Relaxed point defects in KLaSe2 (R-3m)

Each is one defect in a periodic cell, named by the atoms that it adds and removes. Nearby atoms may have rearranged, and its site needn't be the most stable one. Unless it was free, the lattice is the bulk crystal's, which may come from another functional.

One La vacancy (K12La11Se24, charge -3), relaxed in r2SCAN:
47
Lattice="-8.88 2.5634 -7.6014 -2.22 -8.972 -7.6014 -11.0999 1.2817 7.6014" pbc="T T T"
La -11.105 -3.845 -11.407
Se -11.101 -6.415 -9.768
Se -6.693 -6.401 -9.805
Se -13.279 -2.566 -9.788
Se -8.889 -2.603 -9.805
K -17.818 -5.102 -7.7
K -4.511 -5.122 -7.596
K -6.685 -1.354 -7.597
K -15.451 -1.236 -7.578
K -11.072 -1.219 -7.617
K -13.257 -5.162 -7.506
K -8.952 -5.173 -7.508
Se -8.678 -7.797 -5.515
Se -15.555 -3.847 -5.466
Se -11.084 -3.622 -5.515
Se -4.407 -7.703 -5.409
Se -19.974 -3.845 -5.44
Se -6.656 -3.848 -5.43
Se -13.308 0.004 -5.382
Se -8.869 0.027 -5.409
La -15.435 -6.403 -3.821
La -6.762 -6.419 -3.787
La -13.271 -2.652 -3.806
La -8.932 -2.652 -3.785
La -17.747 -2.559 -3.811
La -4.439 -2.568 -3.805
La -11.105 1.273 -3.8
La -6.657 1.271 -3.805
La -15.592 1.359 -3.804
Se -15.547 -1.293 -2.226
Se -6.634 -1.253 -2.184
Se -2.219 -1.287 -2.182
Se -13.519 -5.029 -2.092
Se -8.663 -5.007 -2.068
Se -11.093 -1.27 -2.147
Se -17.772 2.334 -2.092
Se -13.304 2.555 -2.147
K -13.242 -7.653 -0.101
K -11.104 -3.914 -0.102
K -13.406 -0.055 -0.031
K -4.365 -0.011 -0.015
K -8.874 0.061 0.095
Se -8.885 -2.583 2.134
Se -11.314 1.152 2.063
Se -13.341 -2.601 2.179
Se -15.578 1.276 2.179
La -11.039 -1.204 3.778

One interstitial Se atom (K12La12Se25, charge -2), loosely relaxed in r2SCAN:
49
Lattice="-8.88 2.5634 -7.6014 -2.22 -8.972 -7.6014 -11.0999 1.2817 7.6014" pbc="T T T"
K -11.067 -6.39 -15.136
La -11.11 -3.907 -11.236
Se -6.644 -6.399 -9.739
Se -8.865 -2.556 -9.741
Se -13.322 -2.524 -9.726
Se -11.225 -6.482 -9.645
K -4.445 -5.183 -7.612
K -17.796 -5.109 -7.573
K -13.336 -5.085 -7.565
K -8.89 -5.133 -7.554
K -15.498 -1.257 -7.58
K -11.087 -1.269 -7.57
K -6.714 -1.256 -7.611
Se -6.633 -3.829 -5.455
Se -8.812 -7.663 -5.393
Se -4.452 -7.734 -5.377
Se -15.56 -3.857 -5.442
Se -11.043 -3.798 -5.391
Se -13.347 -0.017 -5.391
Se -8.925 0.011 -5.373
Se -20.01 -3.86 -5.347
La -15.534 -6.528 -3.896
La -4.317 -2.494 -3.896
La -6.607 -6.36 -3.799
La -17.814 -2.596 -3.808
La -13.326 -2.63 -3.838
La -8.809 -2.544 -3.796
La -15.597 1.311 -3.841
La -11.113 1.277 -3.806
La -11.011 -6.359 -3.653
La -6.715 1.308 -3.633
Se -15.601 -1.315 -2.27
Se -13.327 -5.118 -2.162
Se -11.065 -1.348 -2.224
Se -17.753 2.551 -2.162
Se -13.36 2.627 -2.222
Se -8.755 -5.057 -2.105
Se -6.625 -1.303 -2.125
Se -2.194 -1.266 -1.923
K -13.355 -0.023 -0.601
K -11.104 -3.885 0.027
K -8.852 -0.038 0.035
K -4.424 0.008 0.033
Se -13.345 -3.067 2.165
Se -8.901 -2.575 2.161
Se -13.299 0.012 2.244
Se -15.989 1.511 2.165
Se -10.635 1.547 2.172
La -11.2 -1.217 3.706

One interstitial K atom (K13La12Se24, charge +1), relaxed in r2SCAN:
49
Lattice="-8.88 2.5634 -7.6014 -2.22 -8.972 -7.6014 -11.0999 1.2817 7.6014" pbc="T T T"
La -11.106 -3.879 -11.366
Se -6.673 -6.411 -9.802
Se -8.888 -2.573 -9.804
Se -11.12 -6.423 -9.749
Se -13.316 -2.588 -9.72
K -4.446 -5.588 -7.673
K -7.06 -1.056 -7.672
K -22.182 -5.115 -7.58
K -17.767 -5.135 -7.598
K -13.294 -5.097 -7.58
K -8.87 -5.119 -7.602
K -15.571 -1.302 -7.56
K -11.118 -1.292 -7.568
Se -8.853 -7.656 -5.429
Se -4.451 -7.721 -5.371
Se -20.015 -3.866 -5.424
Se -15.547 -3.877 -5.44
Se -11.057 -3.838 -5.43
Se -6.642 -3.836 -5.365
Se -13.315 0.001 -5.436
Se -8.912 0.004 -5.37
La -17.788 -2.581 -3.865
La -13.301 -2.585 -3.865
La -15.545 1.308 -3.862
La -15.527 -6.4 -3.807
La -11.055 -6.381 -3.788
La -6.666 -6.406 -3.761
La -8.879 -2.575 -3.761
La -11.115 1.272 -3.787
La -6.687 1.288 -3.765
La -4.431 -2.559 -3.556
Se -15.545 -1.286 -2.383
Se -13.3 -5.125 -2.197
Se -11.104 -1.308 -2.185
Se -17.747 2.581 -2.197
Se -13.342 2.571 -2.182
Se -8.866 -5.122 -2.148
Se -6.679 -1.27 -2.116
Se -2.175 -1.256 -2.121
K -12.912 0.232 -0.062
K -11.108 -3.849 0.002
K -8.842 0.009 0.023
K -4.457 -0.013 0.034
K -15.532 -1.278 0.553
Se -13.328 -2.574 2.238
Se -8.91 -2.553 2.163
Se -15.55 1.276 2.236
Se -11.051 1.312 2.22
La -11.087 -1.271 3.794

One interstitial La atom (K12La13Se24, charge +3), relaxed in r2SCAN:
49
Lattice="-8.88 2.5634 -7.6014 -2.22 -8.972 -7.6014 -11.0999 1.2817 7.6014" pbc="T T T"
La -11.136 -3.914 -11.377
Se -6.697 -6.469 -9.863
Se -8.95 -2.564 -9.862
Se -11.132 -6.428 -9.776
Se -13.317 -2.611 -9.71
K -4.473 -5.784 -7.752
K -7.24 -0.984 -7.754
K -22.156 -5.102 -7.575
K -17.762 -5.088 -7.621
K -13.289 -5.085 -7.563
K -8.897 -5.14 -7.642
K -15.598 -1.316 -7.533
K -11.132 -1.305 -7.541
Se -6.535 -3.773 -5.487
Se -8.834 -7.661 -5.422
Se -4.452 -7.746 -5.367
Se -20.015 -3.863 -5.415
Se -15.553 -3.855 -5.392
Se -11.048 -3.824 -5.422
Se -13.361 -0.027 -5.401
Se -8.932 0.016 -5.371
La -15.547 1.329 -3.85
La -15.478 -6.384 -3.813
La -11.031 -6.372 -3.797
La -6.651 -6.436 -3.771
La -17.826 -2.598 -3.845
La -13.277 -2.598 -3.849
La -8.897 -2.54 -3.77
La -11.142 1.254 -3.805
La -6.737 1.288 -3.78
La -4.422 -2.553 -3.314
Se -13.283 -5.134 -2.213
Se -8.821 -5.092 -2.2
Se -11.079 -1.328 -2.194
Se -17.746 2.595 -2.214
Se -13.349 2.602 -2.196
Se -15.556 -1.294 -2.138
Se -6.698 -1.254 -2.109
Se -2.141 -1.237 -2.102
K -12.731 0.341 -0.13
K -11.067 -3.868 -0.02
K -8.825 0.007 0.04
K -4.471 -0.023 0.06
La -15.518 -1.271 0.693
Se -13.416 -2.505 2.125
Se -15.537 1.167 2.125
Se -8.897 -2.569 2.208
Se -11.028 1.325 2.234
La -11.05 -1.237 3.787

K in place of one La atom (K13La11Se24, charge -2), relaxed in r2SCAN:
48
Lattice="-8.88 2.5634 -7.6014 -2.22 -8.972 -7.6014 -11.0999 1.2817 7.6014" pbc="T T T"
La -11.099 -3.846 -11.406
Se -11.099 -6.412 -9.77
Se -6.686 -6.399 -9.799
Se -13.285 -2.562 -9.79
Se -8.884 -2.594 -9.802
K -17.782 -5.121 -7.654
K -13.29 -5.135 -7.555
K -4.501 -5.119 -7.594
K -6.678 -1.338 -7.594
K -15.466 -1.244 -7.58
K -11.076 -1.229 -7.618
K -8.917 -5.153 -7.549
Se -8.698 -7.785 -5.51
Se -15.548 -3.844 -5.453
Se -11.089 -3.645 -5.509
Se -4.41 -7.698 -5.41
Se -19.974 -3.844 -5.439
Se -6.658 -3.845 -5.425
Se -13.307 0.005 -5.393
Se -8.871 0.025 -5.409
La -15.486 -6.402 -3.816
K -11.097 -6.411 -3.804
La -6.714 -6.417 -3.79
La -17.749 -2.56 -3.816
La -13.291 -2.614 -3.802
La -8.912 -2.612 -3.787
La -4.439 -2.565 -3.804
La -15.566 1.328 -3.803
La -11.103 1.278 -3.795
La -6.656 1.279 -3.803
Se -15.548 -1.289 -2.214
Se -11.095 -1.271 -2.156
Se -6.639 -1.258 -2.185
Se -2.219 -1.284 -2.183
Se -13.307 2.558 -2.156
Se -13.498 -5.036 -2.096
Se -8.692 -5.023 -2.081
Se -17.77 2.361 -2.099
K -13.279 -7.668 -0.055
K -11.104 -3.874 -0.054
K -13.389 -0.041 -0.026
K -8.872 0.027 0.048
K -4.376 -0.009 -0.015
Se -8.88 -2.574 2.147
Se -11.283 1.179 2.077
Se -13.339 -2.593 2.179
Se -15.571 1.277 2.18
La -11.067 -1.238 3.779

La in place of one K atom (K11La13Se24, charge +2), relaxed in r2SCAN:
48
Lattice="-8.88 2.5634 -7.6014 -2.22 -8.972 -7.6014 -11.0999 1.2817 7.6014" pbc="T T T"
La -11.098 -3.837 -11.431
Se -11.103 -6.411 -9.848
Se -6.702 -6.387 -9.826
Se -13.326 -2.601 -9.836
Se -8.881 -2.613 -9.827
K -13.306 -5.154 -7.603
K -17.658 -5.125 -7.603
K -8.91 -5.145 -7.619
K -4.477 -5.068 -7.606
K -11.156 -1.373 -7.602
K -6.625 -1.344 -7.603
Se -4.322 -7.765 -5.639
Se -20.1 -3.914 -5.644
Se -8.888 0.139 -5.638
Se -8.911 -7.717 -5.376
Se -15.506 -3.862 -5.372
Se -11.137 -3.863 -5.375
Se -6.639 -3.834 -5.416
Se -13.356 -0.025 -5.381
La -15.552 -6.41 -3.774
La -11.089 -6.406 -3.778
La -6.681 -6.4 -3.835
La -17.744 -2.555 -3.826
La -8.882 -2.587 -3.836
La -4.453 -2.571 -3.779
La -13.322 -2.546 -3.767
La -15.522 1.268 -3.768
La -11.107 1.281 -3.827
La -6.652 1.28 -3.83
Se -8.841 -5.105 -2.22
Se -15.56 -1.295 -2.186
Se -11.067 -1.264 -2.231
Se -6.695 -1.27 -2.234
Se -13.29 2.584 -2.228
Se -13.313 -5.273 -1.967
Se -2.099 -1.215 -1.96
Se -17.882 2.639 -1.966
K -11.048 -3.754 -0.004
K -6.661 -3.846 -0.001
K -13.293 0.016 0.016
K -8.894 0.025 -0.002
K -4.543 -0.004 -0.003
La -0.003 -0.001 0
Se -13.319 -2.52 2.221
Se -8.876 -2.526 2.229
Se -15.501 1.26 2.22
Se -11.096 1.282 2.245
La -11.105 -1.295 3.828
